Relaxed structures: Im-3m Na(110) on Pbcn W2C(010)

6 cells of Na(110) on 3 of W2C(010), with [1-1-3] along [10-1]; the film is strained by +2.5% and −3.7% in the plane and +0.0% along its normal. The learned potential PET-MAD placed the film on the substrate, for up to three pairs of terminations. DFT then relaxed up to 6 Å on each side of the interface, with the rest of the substrate held and the rest of the film rigid, and the same atoms of each slab alone.

The interface (C24Na24W48), relaxed in r2SCAN+rVV10:
96
Lattice="4.7048 5.1941 0 -9.4096 5.1941 0 0 0 35.84" pbc="T T F"
C -7.061 6.488 7.054
C -2.356 6.488 7.054
C 2.348 6.488 7.054
W -1.1 2.858 7.395
W -8.311 4.918 7.397
W -3.607 4.918 7.397
W 1.098 4.918 7.397
W -5.805 8.052 7.395
W -1.1 8.052 7.395
W -3.617 2.187 8.619
W 1.087 2.187 8.619
C -2.351 3.89 8.627
C 2.354 3.89 8.627
W -5.789 5.594 8.618
W -1.085 5.594 8.618
W 3.62 5.594 8.618
W -3.617 7.381 8.619
C -2.351 9.085 8.627
C 0 1.295 10.208
W -1.218 3.035 10.213
W -8.194 4.747 10.21
W -3.489 4.747 10.21
W 1.216 4.747 10.21
C -4.705 6.489 10.208
C 0 6.489 10.208
W -5.922 8.229 10.213
W -1.218 8.23 10.213
W -3.49 2.166 11.688
W 1.214 2.166 11.688
C -4.705 3.893 11.684
C 0 3.893 11.684
W -5.921 5.619 11.688
W -1.216 5.619 11.688
W 3.488 5.619 11.688
W -3.49 7.361 11.688
C -4.705 9.087 11.684
W -1.147 3.029 13.226
W -8.264 4.758 13.227
W -3.559 4.757 13.227
W 1.146 4.757 13.227
C -7.059 6.491 13.249
C -2.353 6.49 13.249
C 2.352 6.49 13.249
W -5.853 8.224 13.227
W -1.148 8.224 13.226
W -3.591 2.16 14.694
W 1.114 2.159 14.696
C -2.352 3.893 14.747
C 2.352 3.894 14.748
W -5.82 5.627 14.693
W -1.115 5.627 14.693
W 3.589 5.628 14.695
W -3.592 7.354 14.693
C -2.354 9.088 14.746
C -0.001 1.297 16.289
W -1.249 3.015 16.322
W -8.163 4.773 16.321
W -3.46 4.769 16.319
W 1.245 4.77 16.321
C -4.707 6.49 16.283
C -0.001 6.491 16.284
W -5.952 8.213 16.321
W -1.248 8.212 16.319
W -5.942 5.502 17.549
W -1.24 5.5 17.546
W -3.469 7.481 17.545
W -3.471 2.286 17.551
W 1.238 2.292 17.552
W 3.465 5.497 17.551
C -4.708 3.894 17.904
C -0.005 3.894 17.907
C -4.7 9.09 17.906
Na -1.137 2.638 19.793
Na -3.545 5.098 19.772
Na 1.098 5.116 19.807
Na -8.277 5.162 19.788
Na -5.8 7.879 19.804
Na -1.175 7.874 19.774
Na 1.575 2.373 22.795
Na 3.186 5.542 22.8
Na -1.388 4.421 22.923
Na -4.79 5.814 22.898
Na 0.265 7.471 22.872
Na -3.15 8.839 22.963
Na 0.058 1.432 25.851
Na -3.079 3.164 25.851
Na -6.215 4.895 25.851
Na 0.842 4.895 25.851
Na -2.295 6.626 25.851
Na -5.431 8.358 25.851
Na 2.018 2.302 28.807
Na -1.118 4.033 28.807
Na -4.255 5.765 28.807
Na 2.802 5.765 28.807
Na -0.334 7.496 28.807
Na -3.471 9.227 28.807

The strained slab of Im-3m Na(110) alone (Na24), relaxed in r2SCAN+rVV10:
24
Lattice="4.7048 5.1941 0 -9.4096 5.1941 0 0 0 22.4" pbc="T T F"
Na 0.045 1.458 6.807
Na -3.091 3.19 6.807
Na -6.228 4.921 6.807
Na 0.829 4.921 6.807
Na -2.307 6.653 6.807
Na -5.444 8.384 6.807
Na 2.003 2.321 9.702
Na -1.133 4.052 9.702
Na -4.27 5.784 9.702
Na 2.788 5.784 9.702
Na -0.349 7.515 9.702
Na -3.486 9.246 9.702
Na 0.047 1.451 12.637
Na -3.09 3.183 12.637
Na -6.226 4.914 12.637
Na 0.831 4.914 12.637
Na -2.306 6.645 12.637
Na -5.442 8.377 12.637
Na 2.007 2.321 15.593
Na -1.129 4.052 15.593
Na -4.266 5.784 15.593
Na 2.791 5.784 15.593
Na -0.345 7.515 15.593
Na -3.482 9.246 15.593

The interface (C24Na24W48), relaxed in r2SCAN+rVV10:
96
Lattice="4.7048 5.1941 0 -9.4096 5.1941 0 0 0 35.84" pbc="T T F"
C -2.357 3.896 7.022
C 2.348 3.896 7.022
C -2.357 9.09 7.022
W -3.335 2.192 7.312
W 1.37 2.192 7.312
W -6.066 5.59 7.309
W -1.361 5.591 7.309
W 3.344 5.591 7.309
W -3.335 7.387 7.312
C -0.001 1.294 8.649
C -4.706 6.488 8.649
C -0.001 6.488 8.649
W -1.193 3.009 8.656
W -8.216 4.775 8.658
W -3.511 4.775 8.658
W 1.194 4.775 8.658
W -5.897 8.204 8.656
W -1.193 8.204 8.656
W -3.502 2.167 10.176
W 1.203 2.167 10.176
C -4.705 3.893 10.165
C 0 3.893 10.165
W -5.91 5.62 10.178
W -1.205 5.62 10.178
W 3.5 5.62 10.178
W -3.502 7.361 10.176
C -4.705 9.087 10.165
C -2.352 1.299 11.716
W -1.14 3.02 11.69
W -8.271 4.77 11.692
W -3.566 4.77 11.692
W 1.138 4.77 11.692
C -7.057 6.493 11.716
C -2.352 6.493 11.716
W -5.844 8.214 11.69
W -1.14 8.214 11.69
W -3.55 2.176 13.209
W 1.155 2.176 13.209
C -2.353 3.895 13.187
C 2.352 3.895 13.186
W -5.86 5.613 13.209
W -1.156 5.613 13.209
W 3.549 5.614 13.209
W -3.55 7.37 13.209
C -2.352 9.089 13.186
C 0 1.298 14.741
W -1.202 3.014 14.739
W -8.208 4.776 14.737
W -3.504 4.775 14.739
W 1.202 4.776 14.738
C -4.706 6.491 14.741
C 0.001 6.492 14.74
W -5.908 8.207 14.737
W -1.201 8.208 14.737
W -3.505 2.174 16.244
W 1.2 2.174 16.243
W -5.906 5.617 16.245
W -1.2 5.615 16.24
W 3.504 5.617 16.243
W -3.505 7.366 16.242
C -4.706 3.895 16.264
C 0.002 3.896 16.265
C -4.706 9.088 16.261
W -1.363 3.028 17.612
W -8.046 4.761 17.607
W -3.344 4.762 17.613
W 1.367 4.769 17.611
W -6.069 8.219 17.609
W -1.363 8.217 17.61
C -2.352 1.302 17.95
C -2.348 6.486 17.942
C -7.061 6.492 17.952
Na 1.151 2.541 19.833
Na -1.134 5.308 19.828
Na 3.625 5.332 19.803
Na -3.59 7.619 19.793
Na -3.552 2.503 19.854
Na -5.923 5.255 19.864
Na -1.286 3.233 22.876
Na -4.239 5.201 22.942
Na 1.939 5.205 22.909
Na -1.005 7.202 22.98
Na -4.233 8.858 22.951
Na -7.494 6.764 23.097
Na -0.358 0.89 25.891
Na -3.495 2.621 25.891
Na -6.631 4.352 25.891
Na 0.426 4.352 25.891
Na -2.711 6.084 25.891
Na -5.847 7.815 25.891
Na -1.534 3.491 28.847
Na -4.671 5.222 28.847
Na 2.386 5.222 28.847
Na -7.807 6.954 28.847
Na -0.75 6.954 28.847
Na -3.887 8.685 28.847
